Relaxed structures from a DFT study of the etch step (*O)2SiF2 + FNO(g) → (*O)SiF3 + *ONO (FNO breaking the Si-O back bond) on α-quartz SiO2(0001) with 9.7 geminal silanols per nm²

They can include metastable forms, forms that only their symmetry keeps from distorting, and reference structures, such as a clean host or a free molecule. Many lattices were held, and may come from another functional. Learned potentials proposed many of the starting structures, and made any amorphous part.

A slab (3 F, 26 H, 1 N, 83 O and 35 Si atoms), relaxed in r2SCAN+rVV10 with the first 56 atoms held:
148
Lattice="12.8783 0 0 -6.4392 11.153 0 0 0 25" pbc="T T F"
O 4.898 0.035 6
H 0.004 0.703 6.009
O 0.299 1.628 6
H 8.283 2.296 6.009
O 8.578 3.221 6
H 3.683 3.89 6.009
O 3.978 4.815 6
H -0.916 5.483 6.009
O -0.621 6.408 6
H 7.363 7.076 6.009
O 7.658 8.001 6
H 2.764 8.669 6.009
O 3.058 9.595 6
H -1.836 10.263 6.009
H 6.634 0.006 6.192
H 2.035 1.599 6.192
H 10.314 3.192 6.192
H 5.714 4.786 6.192
H 1.115 6.379 6.192
H -3.484 7.972 6.192
H 4.794 9.565 6.192
O 7.541 0.274 6.441
O 2.942 1.867 6.441
O -1.658 3.46 6.441
O 6.621 5.053 6.441
O 2.022 6.647 6.441
O -2.578 8.24 6.441
O 5.701 9.833 6.441
Si 4.106 0.968 7.098
Si -0.493 2.562 7.098
Si 7.786 4.155 7.098
Si 3.187 5.748 7.098
Si -1.413 7.341 7.098
Si 6.866 8.935 7.098
Si 2.267 10.528 7.098
O 9.677 0.513 7.697
O 5.077 2.107 7.697
O 0.478 3.7 7.697
O 8.757 5.293 7.697
O 4.157 6.887 7.697
O -0.442 8.48 7.697
O -5.042 10.073 7.697
O -0.869 1.538 8.291
O 7.41 3.131 8.291
O 2.81 4.724 8.291
O -1.789 6.317 8.291
O 6.49 7.911 8.291
O 1.891 9.504 8.291
O -2.709 11.097 8.291
Si 10.744 0.739 8.89
Si 6.144 2.333 8.89
Si 1.545 3.926 8.89
Si -3.054 5.519 8.89
Si 5.225 7.113 8.89
Si 0.625 8.706 8.89
Si -3.974 10.299 8.89
O 6.637 0.913 9.468
O 2.043 2.525 9.518
O 10.31 4.098 9.473
O 5.684 5.686 9.48
O 1.097 7.298 9.517
O -3.5 8.881 9.489
O 4.806 10.472 9.463
O 10.036 1.558 10.079
O 5.468 3.156 10.104
O 0.84 4.771 10.078
O 9.146 6.363 10.097
O 4.533 7.94 10.088
O -0.068 9.548 10.088
O -4.639 11.143 10.101
Si 1.752 1.48 10.72
Si 9.984 3.056 10.665
Si 5.405 4.656 10.694
Si 0.811 6.252 10.719
Si -3.775 7.858 10.709
Si 4.475 9.443 10.662
Si -0.1 11.045 10.684
O 4.884 0.147 11.335
O 0.276 1.693 11.345
O 8.504 3.287 11.262
O 3.003 9.683 11.267
O 3.944 4.833 11.358
O -0.632 6.491 11.413
O 7.653 8.103 11.387
O 7.448 0.115 11.838
O -1.795 3.253 11.827
O 6.536 4.918 11.819
O -2.644 8.105 11.842
O 5.572 9.656 11.828
O 2.862 1.685 11.891
O 1.946 6.442 11.857
Si 7.851 4.205 12.421
Si 2.339 10.585 12.436
Si 4.188 1.002 12.516
Si -0.469 2.598 12.461
Si 3.233 5.721 12.509
Si -1.359 7.409 12.532
Si 6.873 8.993 12.491
O 9.833 0.54 12.933
O 0.535 3.766 12.937
O 8.951 5.278 12.913
O 4.296 6.806 13.04
O -5.022 10.167 13.028
O 5.219 2.058 13.149
O -0.329 8.512 13.103
O 7.448 3.342 13.713
O 1.966 9.666 13.708
O -2.685 11.149 13.725
O -0.852 1.724 13.769
O 2.782 4.824 13.782
O -1.85 6.564 13.821
O 6.461 8.107 13.777
Si 10.753 0.832 14.247
Si 1.451 4.037 14.247
Si -3.971 10.348 14.219
Si 6.264 2.436 14.349
Si -3.054 5.57 14.252
Si 5.219 7.212 14.304
Si 0.718 8.828 14.303
F -3.52 8.928 14.762
O -2.276 4.312 14.895
O 4.968 10.692 14.927
O 7.076 1.186 14.974
O 1.955 2.672 14.962
O 5.883 5.914 15.031
O 1.422 7.539 14.977
H 6.751 0.269 15.145
H 10.207 3.431 15.097
H 0.991 6.67 15.143
H 4.526 9.851 15.146
H 1.288 2.011 15.182
H -0.377 4.818 15.248
O 0.582 5.005 15.247
H 6.848 5.956 15.177
H 8.896 1.566 15.259
O 9.857 1.761 15.256
O 8.802 6.244 15.338
H 3.331 7.863 15.299
O 4.284 8.074 15.324
H 5.432 4.203 15.415
H -4.029 7.205 15.411
O 0.033 9.829 15.385
F -4.664 11.08 15.433
O 5.501 3.235 15.524
H -0.851 9.78 15.798
N 4.205 1.01 16.515
F -2.159 10.474 16.67
O 3.757 1.442 17.432

A slab (3 F, 26 H, 1 N, 83 O and 35 Si atoms), relaxed in r2SCAN+rVV10 with the first 56 atoms held:
148
Lattice="12.8783 0 0 -6.4392 11.153 0 0 0 25" pbc="T T F"
O 4.898 0.035 6
H 0.004 0.703 6.009
O 0.299 1.628 6
H 8.283 2.296 6.009
O 8.578 3.221 6
H 3.683 3.89 6.009
O 3.978 4.815 6
H -0.916 5.483 6.009
O -0.621 6.408 6
H 7.363 7.076 6.009
O 7.658 8.001 6
H 2.764 8.669 6.009
O 3.058 9.595 6
H -1.836 10.263 6.009
H 6.634 0.006 6.192
H 2.035 1.599 6.192
H 10.314 3.192 6.192
H 5.714 4.786 6.192
H 1.115 6.379 6.192
H -3.484 7.972 6.192
H 4.794 9.565 6.192
O 7.541 0.274 6.441
O 2.942 1.867 6.441
O -1.658 3.46 6.441
O 6.621 5.053 6.441
O 2.022 6.647 6.441
O -2.578 8.24 6.441
O 5.701 9.833 6.441
Si 4.106 0.968 7.098
Si -0.493 2.562 7.098
Si 7.786 4.155 7.098
Si 3.187 5.748 7.098
Si -1.413 7.341 7.098
Si 6.866 8.935 7.098
Si 2.267 10.528 7.098
O 9.677 0.513 7.697
O 5.077 2.107 7.697
O 0.478 3.7 7.697
O 8.757 5.293 7.697
O 4.157 6.887 7.697
O -0.442 8.48 7.697
O -5.042 10.073 7.697
O -0.869 1.538 8.291
O 7.41 3.131 8.291
O 2.81 4.724 8.291
O -1.789 6.317 8.291
O 6.49 7.911 8.291
O 1.891 9.504 8.291
O -2.709 11.097 8.291
Si 10.744 0.739 8.89
Si 6.144 2.333 8.89
Si 1.545 3.926 8.89
Si -3.054 5.519 8.89
Si 5.225 7.113 8.89
Si 0.625 8.706 8.89
Si -3.974 10.299 8.89
O 6.632 0.912 9.471
O 2.045 2.525 9.517
O 10.31 4.098 9.473
O 5.684 5.685 9.477
O 1.097 7.297 9.516
O -3.5 8.881 9.488
O 4.805 10.471 9.463
O 10.036 1.559 10.079
O 5.468 3.157 10.104
O 0.84 4.771 10.078
O 9.146 6.364 10.097
O 4.534 7.94 10.089
O -0.068 9.547 10.088
O -4.638 11.143 10.101
Si 1.754 1.481 10.72
Si 9.986 3.056 10.666
Si 5.406 4.657 10.693
Si 0.812 6.252 10.719
Si -3.774 7.858 10.709
Si 4.476 9.442 10.663
Si -0.101 11.043 10.687
O 4.884 0.139 11.344
O 0.279 1.694 11.344
O 8.507 3.288 11.265
O 3.004 9.681 11.27
O 3.946 4.834 11.358
O -0.631 6.492 11.412
O 7.655 8.103 11.388
O 7.45 0.115 11.837
O -1.791 3.253 11.826
O 6.54 4.923 11.815
O -2.641 8.106 11.841
O 5.574 9.657 11.827
O 2.866 1.686 11.889
O 1.947 6.442 11.856
Si 7.854 4.212 12.42
Si 2.34 10.585 12.437
Si 4.189 1.004 12.519
Si -0.466 2.599 12.461
Si 3.234 5.722 12.509
Si -1.357 7.411 12.531
Si 6.874 8.994 12.491
O 9.836 0.539 12.932
O 0.538 3.766 12.937
O 8.955 5.285 12.91
O 4.296 6.809 13.039
O -5.021 10.169 13.027
O 5.227 2.06 13.142
O -0.325 8.514 13.1
O 3.749 0.012 13.74
O 7.449 3.356 13.716
O 1.966 9.668 13.711
O -0.848 1.723 13.768
O 2.785 4.825 13.782
O -1.846 6.567 13.821
O 6.462 8.108 13.777
Si 10.756 0.832 14.245
Si 1.454 4.036 14.248
Si -3.973 10.349 14.22
Si 6.271 2.436 14.343
Si -3.05 5.571 14.25
Si 5.22 7.212 14.304
Si 0.718 8.829 14.304
F -3.514 8.927 14.749
O -2.27 4.311 14.887
O 4.971 10.691 14.924
O 7.096 1.185 14.951
O 1.962 2.672 14.96
O 5.881 5.911 15.028
O 1.419 7.54 14.981
H 6.757 0.279 15.143
H 10.211 3.431 15.092
H 0.989 6.67 15.143
H 4.528 9.852 15.147
H 8.899 1.568 15.249
H 1.298 2.016 15.2
H -0.374 4.816 15.247
O 0.585 5.003 15.248
H 6.845 5.951 15.176
O 9.86 1.762 15.254
O 8.807 6.241 15.34
H 3.333 7.862 15.302
O 4.286 8.073 15.325
H 5.423 4.186 15.42
H -4.02 7.201 15.422
O 0.028 9.832 15.383
F -4.666 11.068 15.441
O 5.499 3.219 15.524
H -0.844 9.75 15.816
N 4.333 0.916 16.548
F -2.175 10.388 16.713
O 3.729 1.389 17.348

A slab (3 F, 26 H, 1 N, 83 O and 35 Si atoms), relaxed in r2SCAN+rVV10 with the first 56 atoms held:
148
Lattice="12.8783 0 0 -6.4392 11.153 0 0 0 25" pbc="T T F"
O 4.898 0.035 6
H 0.004 0.703 6.009
O 0.299 1.628 6
H 8.283 2.296 6.009
O 8.578 3.221 6
H 3.683 3.89 6.009
O 3.978 4.815 6
H -0.916 5.483 6.009
O -0.621 6.408 6
H 7.363 7.076 6.009
O 7.658 8.001 6
H 2.764 8.669 6.009
O 3.058 9.595 6
H -1.836 10.263 6.009
H 6.634 0.006 6.192
H 2.035 1.599 6.192
H 10.314 3.192 6.192
H 5.714 4.786 6.192
H 1.115 6.379 6.192
H -3.484 7.972 6.192
H 4.794 9.565 6.192
O 7.541 0.274 6.441
O 2.942 1.867 6.441
O -1.658 3.46 6.441
O 6.621 5.053 6.441
O 2.022 6.647 6.441
O -2.578 8.24 6.441
O 5.701 9.833 6.441
Si 4.106 0.968 7.098
Si -0.493 2.562 7.098
Si 7.786 4.155 7.098
Si 3.187 5.748 7.098
Si -1.413 7.341 7.098
Si 6.866 8.935 7.098
Si 2.267 10.528 7.098
O 9.677 0.513 7.697
O 5.077 2.107 7.697
O 0.478 3.7 7.697
O 8.757 5.293 7.697
O 4.157 6.887 7.697
O -0.442 8.48 7.697
O -5.042 10.073 7.697
O -0.869 1.538 8.291
O 7.41 3.131 8.291
O 2.81 4.724 8.291
O -1.789 6.317 8.291
O 6.49 7.911 8.291
O 1.891 9.504 8.291
O -2.709 11.097 8.291
Si 10.744 0.739 8.89
Si 6.144 2.333 8.89
Si 1.545 3.926 8.89
Si -3.054 5.519 8.89
Si 5.225 7.113 8.89
Si 0.625 8.706 8.89
Si -3.974 10.299 8.89
O 6.679 0.915 9.439
O 2.027 2.515 9.501
O 10.307 4.101 9.482
O 5.672 5.678 9.476
O 1.087 7.294 9.52
O -3.509 8.877 9.481
O 4.802 10.483 9.496
O 10.031 1.564 10.076
O 5.47 3.149 10.11
O 0.843 4.762 10.083
O 9.136 6.364 10.094
O 4.563 7.952 10.102
O -0.063 9.547 10.084
O -4.647 11.138 10.098
Si -0.088 11.053 10.649
Si 1.727 1.475 10.706
Si 9.978 3.056 10.669
Si 5.401 4.652 10.692
Si 0.8 6.244 10.716
Si -3.784 7.863 10.711
Si 4.529 9.449 10.711
O 4.879 0.192 11.227
O 0.248 1.686 11.325
O 8.497 3.277 11.273
O 3.052 9.666 11.341
O 3.94 4.824 11.364
O -0.641 6.451 11.417
O 7.674 8.114 11.43
O 7.447 0.106 11.82
O -1.805 3.253 11.839
O 6.53 4.916 11.821
O -2.619 8.104 11.807
O 2.837 1.713 11.867
O 1.931 6.434 11.859
O 5.64 9.676 11.861
Si 4.155 0.97 12.437
Si 7.844 4.204 12.421
Si -0.486 2.573 12.458
Si 3.227 5.728 12.498
Si -1.367 7.395 12.515
Si 2.333 10.592 12.454
Si 6.956 9.04 12.568
O 0.547 3.719 12.942
O 8.95 5.256 12.93
O 9.799 0.571 12.958
O 4.275 6.822 13.025
O 5.182 2.051 13.082
O -0.313 8.49 13.062
O -4.934 10.154 13.146
O -2.668 11.083 13.586
O 7.41 3.337 13.715
O -0.863 1.712 13.774
O 2.774 4.839 13.79
O -1.868 6.579 13.82
O 6.458 8.089 13.796
O 1.912 9.727 13.755
Si 1.422 4.085 14.24
Si 10.736 0.837 14.264
Si 6.221 2.4 14.27
Si -3.058 5.573 14.266
Si 5.204 7.216 14.288
Si 0.663 8.857 14.297
Si -3.862 10.374 14.444
F -3.732 8.78 14.742
O -2.245 4.329 14.905
O 6.978 1.174 14.986
H 1.397 1.917 14.998
O 5.815 5.871 15.004
O 1.383 7.606 15.027
O 4.905 10.693 14.966
H 6.642 0.255 15.128
O 1.889 2.755 15.081
H 10.242 3.448 15.114
H 4.479 9.835 15.144
F 1.524 0.171 15.247
H -0.41 4.855 15.228
O 0.547 5.064 15.21
H 6.778 5.894 15.168
H 0.952 6.734 15.17
H 8.906 1.601 15.292
O 9.861 1.798 15.272
H 5.307 4.189 15.307
H -4.138 7.175 15.337
H 3.308 7.865 15.286
O 4.264 8.062 15.32
O -0.151 9.82 15.344
O 5.399 3.216 15.447
O 8.791 6.207 15.364
H -1.118 9.795 15.454
F -2.819 10.568 15.858
N 3.719 1.796 16.023
O 3.574 1.931 17.096

A slab (3 F, 26 H, 1 N, 83 O and 35 Si atoms), relaxed in r2SCAN+rVV10 with the first 56 atoms held:
148
Lattice="12.8783 0 0 -6.4392 11.153 0 0 0 25" pbc="T T F"
O 4.898 0.035 6
H 0.004 0.703 6.009
O 0.299 1.628 6
H 8.283 2.296 6.009
O 8.578 3.221 6
H 3.683 3.89 6.009
O 3.978 4.815 6
H -0.916 5.483 6.009
O -0.621 6.408 6
H 7.363 7.076 6.009
O 7.658 8.001 6
H 2.764 8.669 6.009
O 3.058 9.595 6
H -1.836 10.263 6.009
H 6.634 0.006 6.192
H 2.035 1.599 6.192
H 10.314 3.192 6.192
H 5.714 4.786 6.192
H 1.115 6.379 6.192
H -3.484 7.972 6.192
H 4.794 9.565 6.192
O 7.541 0.274 6.441
O 2.942 1.867 6.441
O -1.658 3.46 6.441
O 6.621 5.053 6.441
O 2.022 6.647 6.441
O -2.578 8.24 6.441
O 5.701 9.833 6.441
Si 4.106 0.968 7.098
Si -0.493 2.562 7.098
Si 7.786 4.155 7.098
Si 3.187 5.748 7.098
Si -1.413 7.341 7.098
Si 6.866 8.935 7.098
Si 2.267 10.528 7.098
O 9.677 0.513 7.697
O 5.077 2.107 7.697
O 0.478 3.7 7.697
O 8.757 5.293 7.697
O 4.157 6.887 7.697
O -0.442 8.48 7.697
O -5.042 10.073 7.697
O -0.869 1.538 8.291
O 7.41 3.131 8.291
O 2.81 4.724 8.291
O -1.789 6.317 8.291
O 6.49 7.911 8.291
O 1.891 9.504 8.291
O -2.709 11.097 8.291
Si 10.744 0.739 8.89
Si 6.144 2.333 8.89
Si 1.545 3.926 8.89
Si -3.054 5.519 8.89
Si 5.225 7.113 8.89
Si 0.625 8.706 8.89
Si -3.974 10.299 8.89
O 6.613 0.912 9.485
O 2.031 2.516 9.507
O 10.311 4.094 9.463
O 5.666 5.684 9.492
O 1.098 7.294 9.515
O -3.487 8.875 9.46
O 4.822 10.482 9.465
O 10.026 1.56 10.077
O 5.462 3.159 10.1
O 0.834 4.758 10.076
O 9.155 6.361 10.101
O 4.576 7.96 10.106
O -0.07 9.544 10.087
O -4.645 11.133 10.102
Si 1.742 1.473 10.711
Si 9.975 3.06 10.657
Si 5.385 4.65 10.702
Si 0.785 6.24 10.702
Si -3.758 7.867 10.692
Si 4.553 9.464 10.69
Si -0.121 11.036 10.697
O 0.26 1.686 11.331
O 8.5 3.317 11.257
O 3.082 9.701 11.315
O 4.871 0.104 11.373
O 3.919 4.817 11.368
O -0.671 6.447 11.366
O 7.68 8.113 11.369
O 7.459 0.106 11.825
O -1.81 3.253 11.828
O 6.505 4.903 11.845
O -2.612 8.126 11.805
O 5.681 9.723 11.821
O 2.848 1.691 11.872
O 1.898 6.413 11.866
Si -0.49 2.581 12.446
Si 7.842 4.216 12.426
Si 2.365 10.615 12.435
Si 4.126 0.948 12.544
Si 3.192 5.704 12.506
Si -1.347 7.402 12.488
Si 6.953 9.002 12.517
O 9.815 0.605 12.948
O 0.525 3.742 12.929
O 8.913 5.293 12.952
O -0.222 8.443 12.998
O 5.182 2.06 13.1
O 4.223 6.797 13.053
O -4.867 10.044 13.146
O 7.448 3.301 13.7
O 6.417 8.032 13.684
O 1.986 9.722 13.728
O 3.677 0.073 13.797
O -0.854 1.739 13.778
O 2.741 4.815 13.8
O -1.851 6.583 13.785
Si 1.359 4.119 14.246
Si 0.738 8.839 14.24
Si 10.74 0.865 14.265
Si 6.234 2.41 14.273
Si -3.103 5.682 14.278
Si 5.183 7.213 14.28
Si -3.916 10.166 14.489
F -2.653 9.122 14.768
O 6.931 1.178 15.037
H 1.392 1.933 15.001
O -2.348 4.442 14.998
O 5.837 5.898 15.019
O 1.461 7.605 14.998
O 4.934 10.724 14.95
H 6.614 0.242 15.098
O 1.766 2.815 15.16
H 10.158 3.547 15.154
H -0.466 4.945 15.224
O 0.494 5.133 15.183
H 6.797 5.989 15.192
H 0.999 6.755 15.17
H -1.105 9.63 15.15
O -0.144 9.785 15.246
H 4.528 9.861 15.151
H 8.91 1.605 15.311
O 9.86 1.82 15.271
H 5.411 4.282 15.28
O 8.756 6.421 15.307
H -4.219 7.393 15.341
H 3.325 7.91 15.29
O 4.285 8.097 15.313
O 5.448 3.299 15.427
F -4.799 9.098 15.426
F 2.081 0.204 15.538
N 3.7 2.055 15.896
O 3.617 2.07 16.987

A slab (3 F, 26 H, 1 N, 83 O and 35 Si atoms), relaxed in r2SCAN+rVV10 with the first 56 atoms held:
148
Lattice="12.8783 0 0 -6.4392 11.153 0 0 0 25" pbc="T T F"
O 4.898 0.035 6
H 0.004 0.703 6.009
O 0.299 1.628 6
H 8.283 2.296 6.009
O 8.578 3.221 6
H 3.683 3.89 6.009
O 3.978 4.815 6
H -0.916 5.483 6.009
O -0.621 6.408 6
H 7.363 7.076 6.009
O 7.658 8.001 6
H 2.764 8.669 6.009
O 3.058 9.595 6
H -1.836 10.263 6.009
H 6.634 0.006 6.192
H 2.035 1.599 6.192
H 10.314 3.192 6.192
H 5.714 4.786 6.192
H 1.115 6.379 6.192
H -3.484 7.972 6.192
H 4.794 9.565 6.192
O 7.541 0.274 6.441
O 2.942 1.867 6.441
O -1.658 3.46 6.441
O 6.621 5.053 6.441
O 2.022 6.647 6.441
O -2.578 8.24 6.441
O 5.701 9.833 6.441
Si 4.106 0.968 7.098
Si -0.493 2.562 7.098
Si 7.786 4.155 7.098
Si 3.187 5.748 7.098
Si -1.413 7.341 7.098
Si 6.866 8.935 7.098
Si 2.267 10.528 7.098
O 9.677 0.513 7.697
O 5.077 2.107 7.697
O 0.478 3.7 7.697
O 8.757 5.293 7.697
O 4.157 6.887 7.697
O -0.442 8.48 7.697
O -5.042 10.073 7.697
O -0.869 1.538 8.291
O 7.41 3.131 8.291
O 2.81 4.724 8.291
O -1.789 6.317 8.291
O 6.49 7.911 8.291
O 1.891 9.504 8.291
O -2.709 11.097 8.291
Si 10.744 0.739 8.89
Si 6.144 2.333 8.89
Si 1.545 3.926 8.89
Si -3.054 5.519 8.89
Si 5.225 7.113 8.89
Si 0.625 8.706 8.89
Si -3.974 10.299 8.89
O -3.459 8.879 9.445
O 6.606 0.913 9.494
O 2.051 2.523 9.51
O 10.32 4.103 9.474
O 5.681 5.684 9.475
O 1.075 7.291 9.522
O 4.804 10.48 9.486
O 10.023 1.564 10.07
O 5.463 3.161 10.097
O 0.814 4.752 10.067
O 9.146 6.375 10.092
O 4.56 7.946 10.102
O -0.072 9.549 10.088
O -4.616 11.133 10.12
Si 1.779 1.482 10.72
Si 9.988 3.059 10.662
Si 5.391 4.658 10.689
Si 0.764 6.229 10.705
Si -3.738 7.881 10.681
Si 4.503 9.445 10.69
Si -0.103 11.037 10.71
O 0.303 1.687 11.345
O 8.511 3.321 11.256
O 3.919 4.833 11.329
O 7.706 8.205 11.341
O 3.035 9.657 11.318
O 4.906 0.117 11.434
O -0.689 6.435 11.385
O 7.482 0.107 11.826
O -1.789 3.23 11.826
O 6.519 4.929 11.819
O -2.614 8.125 11.815
O 5.614 9.675 11.848
O 2.9 1.701 11.875
O 1.877 6.396 11.86
Si 7.857 4.249 12.406
Si 4.237 1.091 12.544
Si -0.456 2.585 12.457
Si 3.171 5.677 12.489
Si -1.357 7.398 12.503
Si 6.866 8.914 12.512
Si 2.357 10.585 12.458
O 0.525 3.762 12.943
O 8.95 5.35 12.874
O 9.855 0.536 12.95
O 4.163 6.796 13.047
O -0.255 8.456 13.021
O 5.312 2.187 13.051
O -5.117 9.932 13.421
O 6.412 7.819 13.589
O 7.511 3.41 13.729
O 1.96 9.694 13.75
O -0.82 1.706 13.763
O 2.777 4.767 13.763
O -1.863 6.615 13.83
O 3.773 0.244 13.907
Si -3.056 5.585 14.218
Si 10.788 0.826 14.253
Si 6.327 2.461 14.319
Si 1.447 4.003 14.257
Si 5.137 7.134 14.282
Si 0.733 8.785 14.262
O 7.21 1.175 14.805
O -2.238 4.34 14.851
O 5.009 10.681 14.925
O 1.978 2.665 14.969
O 1.45 7.521 14.963
Si -4.819 9.839 14.994
H 6.81 0.35 15.13
H 10.251 3.457 15.062
O 5.75 5.852 15.08
H 1.032 6.644 15.132
H 4.573 9.835 15.148
N 4.462 0.8 15.151
H 8.944 1.587 15.23
H 1.385 1.945 15.207
H -0.369 4.825 15.224
O 0.591 5 15.245
H 6.721 5.891 15.16
O 9.908 1.768 15.264
O 8.726 6.209 15.266
H 3.327 7.925 15.27
O 4.288 8.104 15.283
F -3.396 9.2 15.263
O -0.101 9.718 15.328
H 5.455 4.15 15.468
H -1.013 9.458 15.502
O 5.613 3.192 15.561
F 1.495 0.107 15.654
F 7.111 8.93 15.862
O 4.032 0.377 16.128
H 9.005 6.377 16.17

A slab (3 F, 26 H, 1 N, 83 O and 35 Si atoms), relaxed in r2SCAN+rVV10 with the first 56 atoms held:
148
Lattice="12.8783 0 0 -6.4392 11.153 0 0 0 25" pbc="T T F"
O 4.898 0.035 6
H 0.004 0.703 6.009
O 0.299 1.628 6
H 8.283 2.296 6.009
O 8.578 3.221 6
H 3.683 3.89 6.009
O 3.978 4.815 6
H -0.916 5.483 6.009
O -0.621 6.408 6
H 7.363 7.076 6.009
O 7.658 8.001 6
H 2.764 8.669 6.009
O 3.058 9.595 6
H -1.836 10.263 6.009
H 6.634 0.006 6.192
H 2.035 1.599 6.192
H 10.314 3.192 6.192
H 5.714 4.786 6.192
H 1.115 6.379 6.192
H -3.484 7.972 6.192
H 4.794 9.565 6.192
O 7.541 0.274 6.441
O 2.942 1.867 6.441
O -1.658 3.46 6.441
O 6.621 5.053 6.441
O 2.022 6.647 6.441
O -2.578 8.24 6.441
O 5.701 9.833 6.441
Si 4.106 0.968 7.098
Si -0.493 2.562 7.098
Si 7.786 4.155 7.098
Si 3.187 5.748 7.098
Si -1.413 7.341 7.098
Si 6.866 8.935 7.098
Si 2.267 10.528 7.098
O 9.677 0.513 7.697
O 5.077 2.107 7.697
O 0.478 3.7 7.697
O 8.757 5.293 7.697
O 4.157 6.887 7.697
O -0.442 8.48 7.697
O -5.042 10.073 7.697
O -0.869 1.538 8.291
O 7.41 3.131 8.291
O 2.81 4.724 8.291
O -1.789 6.317 8.291
O 6.49 7.911 8.291
O 1.891 9.504 8.291
O -2.709 11.097 8.291
Si 10.744 0.739 8.89
Si 6.144 2.333 8.89
Si 1.545 3.926 8.89
Si -3.054 5.519 8.89
Si 5.225 7.113 8.89
Si 0.625 8.706 8.89
Si -3.974 10.299 8.89
O 6.638 0.911 9.466
O 2.03 2.509 9.487
O 10.294 4.102 9.494
O 5.704 5.691 9.476
O 1.086 7.287 9.499
O -3.501 8.88 9.483
O 4.788 10.473 9.481
O 10.054 1.571 10.089
O 5.474 3.161 10.102
O 0.855 4.759 10.091
O 9.143 6.364 10.095
O 4.545 7.945 10.096
O -0.063 9.539 10.089
O -4.649 11.132 10.099
Si 1.734 1.476 10.694
Si 10.016 3.063 10.703
Si 5.434 4.662 10.693
Si 0.811 6.248 10.708
Si -3.77 7.858 10.706
Si 4.498 9.443 10.691
Si -0.1 11.037 10.674
O 4.871 0.119 11.305
O 0.273 1.682 11.339
O 3.97 4.861 11.345
O 3.034 9.664 11.337
O 8.557 3.273 11.368
O -0.635 6.453 11.401
O 7.669 8.1 11.403
O 7.447 0.105 11.829
O 2.856 1.701 11.844
O -1.726 3.285 11.828
O 6.57 4.912 11.816
O 1.956 6.471 11.828
O -2.622 8.106 11.819
O 5.62 9.679 11.832
Si 4.184 1.026 12.447
Si -0.429 2.589 12.485
Si 7.867 4.223 12.485
Si 3.261 5.779 12.471
Si -1.349 7.394 12.51
Si 6.91 9 12.513
Si 2.331 10.592 12.461
O 9.809 0.557 12.963
O 5.236 2.112 12.991
O 0.644 3.683 12.986
O 8.952 5.3 12.99
O 4.321 6.877 12.984
O -0.277 8.491 13.02
O -4.947 10.141 13.06
O 3.789 0.106 13.73
O -0.853 1.697 13.759
O 7.395 3.389 13.788
O 2.831 4.907 13.764
O -1.826 6.597 13.826
O 6.469 8.14 13.801
O 1.924 9.73 13.768
Si -3.887 10.379 14.232
Si 10.741 0.856 14.262
Si 6.161 2.471 14.278
Si 1.548 4.064 14.276
Si -2.998 5.576 14.306
Si 5.229 7.221 14.286
Si 0.696 8.814 14.273
O -2.098 4.326 14.828
F -3.271 9.036 14.792
O 6.918 1.223 14.974
O 2.233 2.804 15.039
O 5.971 5.967 14.981
O 1.427 7.549 14.963
O 4.92 10.714 14.989
H 10.369 3.493 15.144
H 1.007 6.673 15.136
H 4.496 9.842 15.122
H 6.525 0.352 15.177
H -0.325 4.781 15.237
H 5.557 5.104 15.184
H 8.906 1.646 15.271
O 9.867 1.804 15.274
H 4.272 3.151 15.292
O 5.228 3.34 15.304
O 0.632 5.003 15.251
H 7.994 6.199 15.334
H 3.33 7.866 15.274
O 4.281 8.087 15.302
O -0.161 9.728 15.339
O 8.952 6.164 15.484
H -1.071 9.444 15.489
F -4.575 11.066 15.471
H 1.653 2.315 15.654
F 0.223 2.031 16.657
N 12.295 0.73 17.279
O -6.291 11.126 17.647
